Relaxed point defects in SmInAg2 (Fm-3m)

Each is one defect in a periodic cell, named by the atoms that it adds and removes. Nearby atoms may have rearranged, and its site needn't be the most stable one. Unless it was free, the lattice is the bulk crystal's, which may come from another functional.

One Sm vacancy (Ag24In12Sm11), relaxed in r2SCAN:
47
Lattice="0 7.0229 -7.0229 0 -7.0229 -7.0229 -10.5344 0 10.5344" pbc="T T T"
Ag -1.804 -1.776 -8.822
Ag -1.813 1.723 -8.75
In 0 -3.381 -7.021
In -3.536 -0.014 -7.038
Sm 0 0.012 -7.021
In 0 3.404 -7.021
Sm -3.444 -3.599 -6.948
Ag -1.192 -5.853 -5.865
Ag -5.252 -1.76 -5.315
Ag -1.8 -1.715 -5.302
Ag -5.098 1.816 -5.272
Ag -1.6 5.33 -5.304
Ag -1.824 1.809 -5.229
Sm -3.459 -6.932 -3.619
In -0.011 0.015 -3.626
In -3.599 -3.51 -3.523
Sm -0.201 -3.504 -3.51
In -6.884 0.031 -3.523
In -3.455 3.538 -3.486
Sm -7.104 -3.395 -3.427
Sm -3.431 -0.062 -3.416
Ag -9.357 -1.132 -2.366
Ag -5.267 -5.312 -1.754
Ag -5.267 -1.759 -1.754
Ag -8.939 1.725 -1.803
Ag -5.267 1.814 -1.754
Ag -5.267 5.258 -1.754
Ag -1.594 1.725 -1.705
Ag -1.177 -1.132 -1.143
Sm -3.429 -3.395 -0.082
Sm -7.103 -0.062 -0.092
Sm -10.332 -3.504 0.002
In -6.935 -3.51 0.015
In -3.649 0.031 0.015
In -7.078 3.538 -0.022
Sm -7.074 -6.932 0.111
In -10.523 0.015 0.118
Ag -8.709 1.809 1.721
Ag -5.281 -1.76 1.806
Ag -8.733 -1.715 1.793
Ag -5.436 1.816 1.764
Ag -8.933 5.33 1.795
Ag -9.341 -5.853 2.357
Sm -7.09 -3.599 3.44
In -6.997 -0.014 3.53
Ag -8.721 1.723 5.242
Ag -8.73 -1.776 5.314
